Computed properties of Ca4As2ClI (R3m)

This crystal was modelled from Ca4N2BrI (R-3m; itself a constructed crystal) by replacing N by As, then replacing Br by Cl, then rearranging the As and Cl atoms into a pattern of space group R3m.

r2SCAN: meta-GGA DFT (VASP), gave the structure
PBEsol: plane-wave DFT (Quantum ESPRESSO), relaxed for itself
MACE-MPA-0: machine-learned potential, relaxed for itself

Computing times, on virtual CPUs of a shared AMD EPYC server
Method | k-points | One run
r2SCAN (VASP) | 8×8×1 | not given
PBEsol (Quantum ESPRESSO) | 8×8×1 | 9.5 min on 8 CPUs
MGGAC (VASP) | 8×8×1 | not given
HSE06 (VASP) | 5×5×1 | not given
MACE-MPA-0 | n/a | under 1 s on 1 CPU
One run is the wall time to compute the 16-atom cell from scratch, at fixed geometry with those k-points, plus any analysis of its bands, orbitals and charges, which differs between methods.

A machine-learned potential finds that this structure, once disturbed, distorts and gains at least 46 meV per atom. The formation energy's elemental references include the I2 molecule. The density of states is a broadened average over interpolated bands, and can be 20% or more from the value at the Fermi level itself.

Property | r2SCAN | PBEsol | MACE-MPA-0
Formation energy (eV/atom) | −1.506 | −1.344 | −1.332
Volume per atom (Å³) | 29.05 | 27.61 | 29.77
Density of states within 0.4 eV of E_F (states/eV per atom) | 0.51 | 0.52 | n/a

It has no band gap in r2SCAN, and the states at the Fermi level are mainly As p and Ca d.

At 0 K, MACE-MPA-0 finds a vibration that is very soft or unstable. In r2SCAN another ordering, of space group R-3m, lies 301 meV/atom lower.

The crystal is trigonal, R3m (No. 160, hexagonal axes), with a = 4.369 Å, c = 84.344 Å. Its sites are As 3a (0, 0, 0.8767), 3a (0, 0, 0.3788), 3a (0, 0, 0.6232), 3a (0, 0, 0.2503); Cl 3a (0, 0, 0.1212), 3a (0, 0, 0.7535); Ca 3a (0, 0, 0.9368), 3a (0, 0, 0.4376), 3a (0, 0, 0.5637), 3a (0, 0, 0.0612), 3a (0, 0, 0.3055), 3a (0, 0, 0.8062), 3a (0, 0, 0.1957), 3a (0, 0, 0.6935); I 3a (0, 0, 0.0018), 3a (0, 0, 0.4958).